Relaxed structures from a DFT study of these cases:
- a Si dangling bond (backed by two Si and one O) near the interface of HfO2/SiO2 on Si(001)
- a Si dangling bond (backed by two Si and one O) with Sb in place of the Si near the interface of HfO2/SiO2 on Si(001)

They can include metastable forms and reference structures, such as a clean host or a free molecule. Learned potentials proposed many of the starting structures, and made any amorphous part.

A periodic cell (H3Hf33O130SbSi121, charge -2), relaxed in r2SCAN:
288
Lattice="10.8885 0 0 0 10.8885 0 1.0762 -0.3654 37.9438" pbc="T T T"
O 2.865 2.738 0.107
O 8.332 8.114 0.162
Si 4.043 3.862 0.29
Si 9.471 9.274 0.268
Si 1.609 1.741 0.425
Si 2.019 7.062 0.387
Si 4.118 9.392 0.433
Si 7.214 6.981 0.504
Si 7.522 1.806 0.587
Si 9.19 3.579 0.62
Si 0.255 8.159 1.545
Si 2.839 0.061 1.618
Si 8.499 0.025 1.718
Si 5.683 2.793 1.656
Si 3.043 5.471 1.723
Si 8.317 5.394 1.8
Si 5.65 8.202 1.752
Si 0.119 2.769 1.858
Si 4.282 1.391 2.982
Si 9.796 6.805 3.001
Si 1.54 9.542 3.004
Si 1.576 4.166 3.077
Si 4.355 6.813 3.137
Si 7.051 9.58 3.058
Si 9.799 1.3 3.201
Si 6.933 4.117 3.166
Si 5.644 0.039 4.38
Si 2.942 2.749 4.375
Si 8.36 2.716 4.424
Si 0.228 5.503 4.436
Si 2.923 8.201 4.377
Si 8.421 8.174 4.369
Si 0.274 -0.043 4.494
Si 5.655 5.481 4.537
Si 1.624 1.383 5.79
Si 6.998 1.377 5.777
Si 4.264 4.089 5.803
Si 9.744 4.1 5.764
Si 7.074 6.848 5.806
Si 1.584 6.858 5.778
Si 9.752 9.504 5.797
Si 4.296 9.552 5.758
Si 2.969 0.028 7.149
Si 8.376 0.009 7.095
Si 0.227 2.742 7.111
Si 5.653 2.738 7.124
Si 2.922 5.484 7.119
Si 8.411 5.459 7.146
Si 5.674 8.204 7.122
Si 0.223 8.167 7.154
Si 4.33 1.39 8.515
Si 9.729 1.378 8.455
Si 1.576 4.126 8.478
Si 7.018 4.092 8.48
Si 4.304 6.824 8.477
Si 9.756 6.819 8.527
Si 1.589 9.537 8.49
Si 7.041 9.559 8.49
Si 11.072 0.002 9.796
Si 8.36 2.716 9.824
Si 2.97 2.796 9.812
Si 5.669 5.46 9.828
Si 2.967 8.19 9.835
Si 5.709 0.034 9.852
Si 11.112 5.453 9.862
Si 8.381 8.193 9.854
Si 1.576 1.396 11.055
Si 4.351 4.11 11.242
Si 9.694 4.092 11.168
Si 1.6 6.83 11.197
Si 7.006 6.825 11.2
Si 4.369 9.541 11.185
Si 9.714 9.571 11.235
Si 7.046 1.371 11.27
Si 2.98 0.097 12.373
Si 11.054 2.656 12.399
Si 8.345 5.455 12.534
Si 11.119 8.206 12.528
Si 5.704 2.742 12.636
Si 2.999 5.522 12.559
Si 5.695 8.185 12.606
Si 8.348 -0.018 12.68
Si 1.578 4.012 13.633
Si 1.68 9.617 13.722
Si 4.301 1.317 13.904
Si 9.795 1.351 13.928
Si 9.707 6.858 13.851
Si 7.049 4.124 14.02
Si 4.266 6.923 14.027
Si 7.014 9.491 14.129
Si 2.645 2.509 15.03
Si 0.569 0.192 15.138
Si 8.779 3.012 15.211
Si 3.289 8.782 15.194
Si 5.103 10.402 15.206
Sb 11.268 5.473 15.331
Si 5.867 5.766 15.283
Si 8.244 7.855 15.424
O 1.59 1.388 15.597
O 9.85 4.087 15.812
O 7.064 6.777 15.758
O 3.041 3.334 16.387
O 8.161 2.191 16.506
H 5.376 -0.055 16.61
O 11.208 10.259 16.553
O 5.135 5.397 16.704
O 2.502 8.664 16.677
O 8.929 8.082 16.924
Si 1.29 9.367 17.516
Si 2.583 3.377 17.934
O 6.458 3.531 17.925
Si 7.847 2.7 18.001
O 10.021 5.908 18.027
O 1.053 3.958 18.088
Si 5.306 4.646 18.109
Si 9.79 7.509 18.179
O 11.229 8.25 18.216
O 9.199 3.449 18.546
O 2.682 1.897 18.561
O 3.812 4.217 18.617
Si 10.48 4.47 18.65
O 1.958 10.259 18.699
O 7.44 1.474 18.955
O 5.928 5.572 19.293
Si 2.072 0.763 19.52
O 9.006 7.758 19.616
O 0.572 1.289 19.897
O 6.669 10.056 19.981
Si 7.536 0.532 20.245
O 10.719 4.723 20.225
O 9.136 0.25 20.427
Si 6.371 5.183 20.802
O 2.934 0.595 20.875
Si 10.389 1.033 21.052
O 7.814 4.529 21.088
Si 9.191 7.989 21.214
Hf 5.988 8.793 21.309
O 5.27 4.152 21.441
O 6.366 6.654 21.512
O 7.091 1.196 21.642
O 10.357 8.949 21.596
O 3.242 5.755 21.68
Hf 9.707 4.461 21.826
O 10.02 2.413 21.9
O 4.13 8.23 21.87
O 7.849 8.561 22.046
O 9.312 6.576 22.067
O 2.836 3.147 22.177
Si 3.88 4.363 22.205
O 1.536 7.692 22.162
O 11.034 0.279 22.338
Si 3.003 7.187 22.376
O 5.404 10.263 22.571
Hf 3.144 1.041 22.796
Hf 0.683 9.237 23.129
O 11.276 4.811 23.151
Hf 7.572 6.636 23.327
O 2.576 9.957 23.281
Hf 6.588 0.846 23.531
O 4.918 1.959 23.559
O 1.573 1.814 23.74
O 6.454 5.013 23.827
O 3.836 4.592 23.865
Hf 10.423 1.542 23.958
O 8.401 1.994 24.006
O 8.844 4.873 23.955
O 3.338 7.211 24.05
O 5.871 7.62 24.034
Hf 4.427 9.207 24.131
Hf 1.834 3.824 24.182
Hf 10.418 6.037 24.734
O 11.448 7.835 24.666
O 10.627 10.606 24.739
O 8.716 7.46 24.782
O 6.202 10.151 24.9
O 3.704 0.343 25.044
Hf 7.483 3.61 25.015
Hf 5.029 5.935 24.991
O 10.982 3.076 25.264
O 6.568 1.682 25.541
O 1.367 5.488 25.467
Hf 4.514 2.209 25.686
O 2.688 3.025 25.921
O 5.573 4.026 25.95
Hf 2.141 7.326 26.019
O 3.703 8.774 26.034
O 6.684 6.291 26.326
O 3.745 6.033 26.515
O 8.583 9.788 26.523
O 9.781 6.01 26.61
Hf 6.775 -0.229 26.763
Hf 8.284 7.61 26.78
Hf 10.502 10.427 26.795
O 1.442 0.785 26.862
O 7.984 3.772 26.905
O 1.267 9.131 26.872
Hf 3.017 10.488 26.899
O 9.913 1.462 27.042
Hf 0.927 2.723 27.164
O 4.7 0.911 27.346
O 6.501 8.815 27.566
Hf 6.496 4.932 27.892
O 9.962 7.966 28.015
O 1.928 6.913 28.075
O 7.259 1.149 28.195
O 10.374 3.929 28.206
O 2.219 3.81 28.332
Hf 8.861 2.508 28.377
O 4.879 3.723 28.495
Hf 3.375 5.481 28.504
O 8.012 6.188 28.549
Hf 9.944 5.871 28.746
O 5.214 6.416 28.852
O 2.755 9.734 28.871
O 10.606 10.347 28.882
Hf 0.823 8.526 28.979
Hf 5.579 1.901 29.183
O 0.911 1.883 29.357
O 7.285 3.488 29.401
Hf 5.759 8.347 29.391
O 5.398 10.501 29.654
O 3.713 1.522 29.886
O 11.05 6.954 30.114
Hf 2.345 2.987 30.206
O 9.264 1.894 30.273
O 2.885 5.134 30.39
O 7.371 8.222 30.379
Hf 3.595 10.379 30.519
Hf 10.886 0.505 30.589
O 9.527 4.674 30.748
O 4.396 8.491 30.894
O 0.908 9.375 30.891
O 5.839 2.517 31.233
Hf 7.912 3.258 31.393
O 1.934 0.871 31.605
O 1.044 3.697 31.663
Si 7.702 8.419 31.947
Si 10.565 4.513 31.968
O 3.496 3.396 32.071
O 7.062 4.943 32.077
Hf 11.156 7.882 32.148
O 9.163 7.856 32.204
O 9.869 0.112 32.282
O 2.385 7.225 32.262
O 7.455 9.966 32.322
Si 4.825 2.611 32.514
Hf 2.503 5.196 32.471
O 7.795 1.721 32.625
O 11.227 5.826 32.623
O 3.196 9.85 32.7
O 6.494 7.604 32.765
Si 8.398 0.265 32.932
O 4.25 1.125 32.872
O 4.718 5.958 32.948
Si 2.735 0.488 32.995
Hf 4.044 7.966 32.964
O 9.75 3.605 33.074
Si 6.368 5.949 33.102
O 5.435 3.321 33.847
O 11.18 8.735 33.932
O 1.915 0.791 34.315
O 2.436 5.218 34.428
O 7.18 5.845 34.511
O 8.253 0.085 34.553
Si 9.974 3.451 34.741
O 3.404 7.635 34.815
O 11.502 2.893 35.067
O 9.246 7.478 35.233
O 8.775 2.523 35.255
O 3.478 2.551 35.313
O 9.629 4.928 35.283
Si 5.106 2.809 35.384
Si 10.741 8.153 35.37
O 6.189 1.577 35.519
Si 1.95 1.964 35.453
Si 8.475 6.073 35.487
Si 2.434 6.47 35.455
Si 7.803 1.254 35.579
O 11.809 6.989 35.714
O 5.438 3.819 36.616
O 10.806 9.235 36.604
O 1.867 1.272 36.909
O 2.862 5.91 36.913
O 7.855 6.008 36.98
O 8.154 0.796 37.071
H 10.738 3.631 37.225
H 5.844 9.6 37.164
O 4.117 7.892 37.873

A periodic cell (H3Hf33O130SbSi121, charge -1, net moment 1 μB), relaxed in r2SCAN:
288
Lattice="10.8885 0 0 0 10.8885 0 1.0762 -0.3654 37.9438" pbc="T T T"
O 2.865 2.739 0.107
O 8.331 8.117 0.162
Si 4.043 3.864 0.285
Si 9.471 9.276 0.262
Si 1.607 1.743 0.418
Si 2.018 7.061 0.38
Si 4.116 9.394 0.42
Si 7.213 6.982 0.497
Si 7.522 1.808 0.576
Si 9.191 3.584 0.608
Si 0.254 8.16 1.54
Si 2.839 0.061 1.61
Si 8.498 0.028 1.713
Si 5.684 2.793 1.651
Si 3.043 5.473 1.718
Si 5.648 8.205 1.743
Si 8.319 5.396 1.793
Si 0.117 2.775 1.851
Si 4.282 1.391 2.975
Si 9.796 6.807 2.995
Si 1.541 9.544 2.998
Si 7.049 9.583 3.049
Si 1.575 4.169 3.071
Si 4.356 6.816 3.13
Si 9.799 1.304 3.194
Si 6.936 4.118 3.158
Si 5.643 0.041 4.377
Si 8.361 2.719 4.426
Si 2.942 2.751 4.371
Si 0.229 5.505 4.432
Si 2.924 8.203 4.376
Si 8.42 8.177 4.364
Si 0.273 -0.04 4.49
Si 5.657 5.482 4.531
Si 1.623 1.385 5.785
Si 6.997 1.378 5.775
Si 4.264 4.092 5.798
Si 9.746 4.104 5.763
Si 1.583 6.861 5.776
Si 7.073 6.851 5.801
Si 9.75 9.509 5.792
Si 4.297 9.555 5.756
Si 2.968 0.031 7.148
Si 8.376 0.011 7.097
Si 0.228 2.745 7.113
Si 5.652 2.741 7.124
Si 2.923 5.486 7.12
Si 8.411 5.463 7.147
Si 5.675 8.206 7.123
Si 0.222 8.172 7.153
Si 4.329 1.393 8.515
Si 9.729 1.381 8.456
Si 1.577 4.128 8.479
Si 7.017 4.096 8.48
Si 4.305 6.826 8.478
Si 9.757 6.824 8.527
Si 1.587 9.541 8.489
Si 7.041 9.562 8.491
Si 11.072 0.005 9.801
Si 8.36 2.719 9.827
Si 2.971 2.799 9.818
Si 5.669 5.463 9.832
Si 2.966 8.193 9.838
Si 5.709 0.037 9.854
Si 11.112 5.457 9.864
Si 8.381 8.197 9.859
Si 1.576 1.399 11.06
Si 4.351 4.114 11.246
Si 9.694 4.097 11.17
Si 1.599 6.834 11.2
Si 7.005 6.83 11.204
Si 4.368 9.546 11.186
Si 9.714 9.574 11.24
Si 7.045 1.374 11.273
Si 2.981 0.101 12.382
Si 11.053 2.662 12.406
Si 8.347 5.46 12.542
Si 11.119 8.208 12.535
Si 5.704 2.745 12.644
Si 2.998 5.525 12.565
Si 5.693 8.191 12.611
Si 8.347 -0.013 12.687
Si 1.576 4.016 13.64
Si 1.68 9.62 13.728
Si 4.303 1.319 13.913
Si 9.794 1.356 13.934
Si 9.709 6.861 13.859
Si 7.051 4.128 14.025
Si 4.267 6.925 14.032
Si 7.011 9.497 14.136
Si 2.644 2.512 15.038
Si 0.568 0.194 15.144
Si 8.779 3.016 15.22
Si 3.288 8.782 15.202
Si 5.102 10.405 15.219
Sb 11.267 5.475 15.343
Si 5.867 5.768 15.289
Si 8.241 7.86 15.431
O 1.59 1.39 15.603
O 9.851 4.089 15.822
O 7.063 6.78 15.763
O 3.038 3.342 16.391
O 8.157 2.196 16.51
H 5.375 -0.053 16.623
O 11.204 10.258 16.555
O 5.133 5.396 16.706
O 2.497 8.66 16.68
O 8.924 8.091 16.93
Si 1.285 9.365 17.517
Si 2.578 3.385 17.937
O 6.449 3.527 17.935
Si 7.842 2.703 18.006
O 10.012 5.913 18.029
O 1.047 3.965 18.087
Si 5.301 4.648 18.113
Si 9.785 7.514 18.183
O 11.225 8.251 18.221
O 2.674 1.904 18.562
O 9.192 3.455 18.553
O 3.807 4.224 18.624
Si 10.474 4.475 18.648
O 1.956 10.26 18.696
O 7.445 1.473 18.958
O 5.927 5.577 19.293
Si 2.06 0.766 19.511
O 9.002 7.765 19.623
O 11.448 1.287 19.89
O 6.661 10.064 19.992
O 10.719 4.729 20.224
Si 7.527 0.541 20.254
O 9.123 0.254 20.457
Si 6.369 5.189 20.802
O 2.923 0.595 20.869
Si 10.387 1.038 21.056
O 7.813 4.539 21.096
Si 9.188 7.997 21.218
Hf 5.987 8.796 21.314
O 5.268 4.157 21.44
O 6.362 6.661 21.512
O 7.066 1.213 21.645
O 10.35 8.96 21.607
O 3.24 5.765 21.67
Hf 9.707 4.467 21.822
O 10.023 2.418 21.907
O 4.132 8.239 21.893
O 9.313 6.583 22.071
O 7.845 8.566 22.054
O 2.833 3.152 22.174
Si 3.875 4.371 22.196
O 1.535 7.7 22.162
O 11.05 0.289 22.337
Si 3 7.191 22.378
O 5.385 10.279 22.578
Hf 3.133 1.04 22.778
Hf 0.682 9.242 23.132
O 11.278 4.818 23.151
Hf 7.573 6.635 23.325
O 2.576 9.963 23.291
Hf 6.567 0.855 23.53
O 4.888 1.959 23.579
O 1.583 1.819 23.742
O 6.458 5.011 23.824
O 3.829 4.605 23.855
Hf 10.427 1.547 23.956
O 8.399 1.988 24.009
O 8.848 4.872 23.956
O 5.87 7.618 24.041
O 3.334 7.212 24.053
Hf 4.43 9.2 24.127
Hf 1.834 3.833 24.177
Hf 10.418 6.039 24.735
O 11.45 7.836 24.669
O 10.624 10.609 24.736
O 8.716 7.456 24.785
O 6.213 10.153 24.893
Hf 7.493 3.612 25.015
Hf 5.031 5.929 24.988
O 3.709 0.339 25.064
O 10.989 3.076 25.263
O 6.569 1.678 25.543
O 1.368 5.486 25.47
Hf 4.53 2.202 25.718
O 2.707 3.017 25.904
O 5.577 4.016 25.936
Hf 2.147 7.322 26.015
O 3.707 8.777 26.033
O 6.688 6.28 26.328
O 3.749 6.027 26.511
O 8.594 9.777 26.523
O 9.779 6.003 26.61
Hf 6.811 -0.235 26.756
Hf 8.289 7.592 26.782
Hf 10.514 10.427 26.794
O 1.448 0.78 26.852
O 7.986 3.764 26.907
O 1.273 9.127 26.872
Hf 3.013 10.478 26.909
O 9.916 1.458 27.04
Hf 0.931 2.72 27.163
O 4.682 0.899 27.354
O 6.483 8.829 27.559
Hf 6.501 4.923 27.896
O 9.965 7.953 28.02
O 1.938 6.911 28.074
O 7.257 1.143 28.191
O 10.381 3.922 28.203
O 2.232 3.799 28.322
Hf 8.868 2.503 28.383
O 4.897 3.681 28.464
Hf 3.373 5.478 28.5
O 8.014 6.182 28.55
Hf 9.947 5.863 28.755
O 5.217 6.4 28.85
O 2.765 9.729 28.872
O 10.611 10.341 28.876
Hf 0.825 8.519 28.982
Hf 5.589 1.888 29.21
O 0.916 1.876 29.348
O 7.293 3.48 29.406
Hf 5.756 8.341 29.393
O 5.403 10.501 29.666
O 3.717 1.518 29.895
O 11.062 6.943 30.111
Hf 2.347 2.98 30.206
O 9.272 1.888 30.273
O 2.895 5.12 30.383
O 7.371 8.216 30.37
Hf 3.598 10.375 30.528
Hf 10.891 0.497 30.59
O 9.532 4.675 30.74
O 4.396 8.484 30.889
O 0.909 9.369 30.888
O 5.841 2.513 31.238
Hf 7.921 3.255 31.402
O 1.934 0.866 31.604
O 1.046 3.695 31.658
Si 7.704 8.411 31.941
Si 10.568 4.512 31.963
O 3.495 3.388 32.071
O 7.063 4.938 32.074
O 9.166 7.847 32.193
Hf 11.159 7.877 32.151
O 9.872 0.103 32.278
O 2.388 7.219 32.257
O 7.458 9.958 32.315
Si 4.824 2.605 32.517
Hf 2.508 5.192 32.471
O 7.798 1.711 32.62
O 11.229 5.823 32.623
O 3.194 9.844 32.697
O 6.494 7.597 32.756
Si 8.4 0.255 32.929
O 4.25 1.117 32.87
O 4.717 5.952 32.945
Si 2.734 0.483 32.996
Hf 4.046 7.96 32.966
O 9.745 3.603 33.063
Si 6.367 5.944 33.099
O 5.436 3.318 33.846
O 11.181 8.733 33.929
O 1.913 0.787 34.314
O 2.434 5.213 34.426
O 8.252 0.077 34.549
O 7.178 5.843 34.507
Si 9.972 3.448 34.733
O 3.403 7.629 34.813
O 11.499 2.891 35.057
O 8.771 2.52 35.244
O 9.245 7.477 35.228
O 3.477 2.548 35.309
O 9.628 4.926 35.273
Si 1.948 1.964 35.448
Si 5.106 2.805 35.383
Si 10.741 8.151 35.367
O 6.188 1.572 35.517
Si 8.475 6.071 35.48
Si 2.432 6.465 35.453
Si 7.802 1.25 35.571
O 11.808 6.987 35.712
O 5.438 3.817 36.612
O 10.805 9.235 36.599
O 1.862 1.276 36.906
O 2.86 5.905 36.911
O 7.857 6.005 36.975
O 8.157 0.795 37.064
H 10.74 3.635 37.213
H 5.841 9.599 37.15
O 4.114 7.893 37.868

A periodic cell (H3Hf33O130SbSi121, charge +1, net moment 1 μB), relaxed in r2SCAN:
288
Lattice="10.8885 0 0 0 10.8885 0 1.0762 -0.3654 37.9438" pbc="T T T"
O 2.86 2.744 0.15
O 8.327 8.124 0.202
Si 9.472 9.277 0.23
Si 4.043 3.866 0.256
Si 2.016 7.054 0.341
Si 1.597 1.743 0.393
Si 4.117 9.398 0.386
Si 7.524 1.807 0.534
Si 7.21 6.976 0.468
Si 9.198 3.591 0.574
Si 0.256 8.157 1.523
Si 2.84 0.061 1.593
Si 5.689 2.791 1.634
Si 8.497 0.032 1.695
Si 3.041 5.474 1.703
Si 5.644 8.207 1.723
Si 0.109 2.777 1.839
Si 8.323 5.391 1.778
Si 4.284 1.388 2.95
Si 1.575 4.168 3.045
Si 9.798 6.805 2.97
Si 1.542 9.542 2.974
Si 7.048 9.583 3.02
Si 6.939 4.114 3.137
Si 4.353 6.817 3.105
Si 9.793 1.306 3.175
Si 5.644 0.039 4.367
Si 2.942 2.748 4.361
Si 8.36 2.719 4.431
Si 0.227 5.501 4.423
Si 2.923 8.202 4.374
Si 8.417 8.177 4.353
Si 0.269 -0.042 4.477
Si 5.656 5.478 4.518
Si 4.299 9.556 5.744
Si 1.618 1.382 5.769
Si 6.992 1.372 5.766
Si 4.264 4.092 5.784
Si 9.749 4.105 5.756
Si 7.07 6.847 5.784
Si 1.58 6.855 5.764
Si 9.748 9.508 5.777
Si 2.965 0.029 7.15
Si 8.374 0.006 7.106
Si 0.228 2.741 7.121
Si 5.648 2.74 7.131
Si 2.922 5.481 7.126
Si 5.675 8.202 7.127
Si 8.407 5.462 7.152
Si 0.217 8.17 7.154
Si 4.325 1.389 8.515
Si 9.729 1.375 8.459
Si 1.576 4.124 8.483
Si 7.016 4.093 8.481
Si 4.308 6.82 8.478
Si 9.754 6.821 8.527
Si 1.583 9.54 8.485
Si 7.038 9.555 8.495
Si 11.07 -0.003 9.82
Si 8.358 2.715 9.849
Si 2.968 2.793 9.84
Si 5.705 0.034 9.869
Si 5.668 5.458 9.852
Si 11.109 5.453 9.879
Si 2.963 8.19 9.851
Si 8.378 8.188 9.88
Si 1.572 1.391 11.076
Si 9.693 4.095 11.185
Si 1.596 6.831 11.208
Si 7.002 6.822 11.224
Si 4.365 9.542 11.194
Si 7.038 1.368 11.287
Si 4.347 4.111 11.262
Si 9.714 9.565 11.254
Si 2.978 0.094 12.414
Si 11.053 2.659 12.441
Si 2.992 5.522 12.588
Si 8.346 5.451 12.584
Si 5.69 8.189 12.64
Si 11.117 8.199 12.562
Si 8.34 -0.023 12.709
Si 5.699 2.739 12.673
Si 1.57 4.024 13.666
Si 1.677 9.609 13.747
Si 4.302 1.311 13.941
Si 9.789 1.341 13.949
Si 9.718 6.852 13.889
Si 4.259 6.923 14.049
Si 7.04 4.117 14.054
Si 7.007 9.494 14.163
Si 2.64 2.515 15.069
Si 0.562 0.181 15.177
Si 3.282 8.778 15.24
Si 8.771 2.992 15.256
Si 5.853 5.763 15.326
Si 5.105 10.406 15.261
Sb 11.268 5.465 15.404
Si 8.245 7.854 15.465
O 1.579 1.387 15.595
O 9.849 4.079 15.797
O 7.061 6.773 15.751
O 3.025 3.349 16.405
O 8.167 2.167 16.533
O 11.203 10.24 16.568
H 5.386 -0.049 16.658
O 5.101 5.42 16.725
O 2.487 8.649 16.695
O 8.926 8.082 16.944
Si 1.28 9.354 17.556
O 6.46 3.555 17.866
Si 7.832 2.706 18.029
Si 2.573 3.378 17.967
O 10.013 5.898 18.009
O 1.041 3.965 18.087
Si 5.301 4.65 18.131
Si 9.778 7.496 18.213
O 11.221 8.23 18.228
O 9.194 3.452 18.544
O 2.669 1.886 18.551
O 3.81 4.211 18.633
Si 10.472 4.473 18.68
O 1.956 10.258 18.707
O 7.388 1.502 18.981
O 5.938 5.571 19.295
Si 2.063 0.764 19.536
O 8.987 7.744 19.627
O 0.564 1.29 19.893
O 6.655 10.063 19.986
O 10.718 4.746 20.237
Si 7.517 0.539 20.262
O 9.122 0.273 20.405
Si 6.376 5.193 20.815
O 2.935 0.592 20.875
Si 10.376 1.041 21.051
O 7.819 4.534 21.081
Si 9.185 7.998 21.228
Hf 5.983 8.807 21.331
O 5.272 4.16 21.437
O 6.375 6.67 21.507
O 10.363 8.958 21.566
O 7.082 1.197 21.66
O 3.241 5.761 21.662
Hf 9.7 4.466 21.847
O 10.015 2.423 21.895
O 4.129 8.236 21.869
O 9.309 6.587 22.076
O 7.851 8.581 22.059
O 2.842 3.146 22.17
Si 3.878 4.37 22.196
O 1.533 7.696 22.151
O 11.018 0.282 22.332
Si 2.999 7.189 22.368
O 5.366 10.292 22.583
Hf 3.145 1.039 22.796
O 11.281 4.819 23.147
Hf 0.678 9.237 23.12
Hf 7.573 6.649 23.336
O 2.567 9.96 23.285
Hf 6.568 0.853 23.548
O 4.896 1.97 23.588
O 1.577 1.814 23.729
O 6.46 5.019 23.816
O 3.828 4.608 23.852
O 8.849 4.872 23.948
Hf 10.422 1.542 23.957
O 8.397 1.992 24.008
O 3.335 7.216 24.043
O 5.867 7.629 24.028
Hf 4.42 9.203 24.131
Hf 1.834 3.83 24.173
Hf 10.421 6.037 24.736
O 11.451 7.833 24.658
O 10.623 10.604 24.731
O 8.722 7.46 24.787
O 6.208 10.151 24.895
Hf 7.491 3.614 25.011
Hf 5.029 5.933 24.98
O 3.705 0.342 25.051
O 10.988 3.077 25.255
O 1.37 5.484 25.467
O 6.571 1.676 25.552
Hf 4.532 2.209 25.723
O 2.705 3.014 25.897
O 5.576 4.019 25.927
Hf 2.144 7.322 26.007
O 3.704 8.778 26.031
O 6.688 6.279 26.318
O 3.749 6.03 26.505
O 8.591 9.775 26.521
O 9.778 5.997 26.608
Hf 6.807 -0.243 26.76
O 1.442 0.78 26.846
Hf 8.286 7.593 26.782
Hf 10.509 10.425 26.785
O 7.984 3.762 26.904
O 1.268 9.124 26.864
Hf 3.007 10.48 26.901
O 9.912 1.458 27.029
Hf 0.926 2.72 27.153
O 4.677 0.894 27.351
O 6.487 8.815 27.555
Hf 6.497 4.921 27.887
O 9.962 7.948 28.017
O 1.93 6.905 28.067
O 7.254 1.135 28.192
O 10.377 3.917 28.202
O 2.229 3.794 28.317
Hf 8.863 2.499 28.372
O 4.892 3.669 28.447
Hf 3.365 5.476 28.486
O 8.01 6.176 28.546
Hf 9.943 5.858 28.745
O 5.211 6.39 28.845
O 2.759 9.722 28.859
O 10.607 10.337 28.87
Hf 0.823 8.517 28.969
Hf 5.585 1.882 29.197
O 0.914 1.87 29.346
O 7.285 3.474 29.4
Hf 5.757 8.329 29.384
O 5.394 10.482 29.651
O 3.718 1.508 29.898
O 11.055 6.943 30.112
Hf 2.346 2.972 30.194
O 9.264 1.884 30.27
O 2.894 5.118 30.377
O 7.372 8.208 30.366
Hf 3.591 10.363 30.512
Hf 10.887 0.494 30.578
O 9.525 4.667 30.739
O 4.393 8.471 30.886
O 0.917 9.367 30.878
O 5.844 2.499 31.234
Hf 7.917 3.246 31.384
O 1.933 0.862 31.604
O 1.046 3.693 31.65
Si 7.7 8.411 31.934
Si 10.568 4.508 31.953
O 3.494 3.385 32.066
O 7.064 4.93 32.073
Hf 11.153 7.87 32.121
O 9.161 7.852 32.206
O 9.872 0.095 32.273
O 2.384 7.216 32.254
O 7.448 9.959 32.308
Hf 2.504 5.189 32.446
Si 4.822 2.6 32.503
O 7.802 1.717 32.635
O 11.225 5.819 32.619
O 3.202 9.841 32.697
O 6.492 7.595 32.754
Si 8.399 0.252 32.912
O 4.249 1.123 32.894
O 4.715 5.947 32.942
Hf 4.048 7.957 32.943
Si 2.736 0.478 32.987
O 9.755 3.596 33.063
Si 6.364 5.942 33.083
O 5.434 3.318 33.838
O 11.197 8.719 33.92
O 1.917 0.781 34.313
O 2.423 5.199 34.417
O 8.255 0.067 34.54
O 7.177 5.839 34.502
Si 9.975 3.443 34.716
O 3.408 7.624 34.813
O 11.499 2.889 35.072
O 9.252 7.471 35.244
O 3.48 2.544 35.337
O 8.785 2.516 35.264
O 9.631 4.916 35.282
Si 10.752 8.139 35.344
Si 1.948 1.964 35.428
Si 5.106 2.8 35.358
Si 2.434 6.458 35.423
Si 7.805 1.246 35.542
O 6.192 1.576 35.525
Si 8.478 6.063 35.454
O 11.819 6.989 35.743
O 5.435 3.812 36.605
O 10.799 9.232 36.587
O 1.856 1.278 36.902
O 2.87 5.889 36.893
O 8.148 0.781 37.05
O 7.861 6 36.964
H 5.841 9.604 37.121
H 10.777 3.664 37.202
O 4.11 7.895 37.871
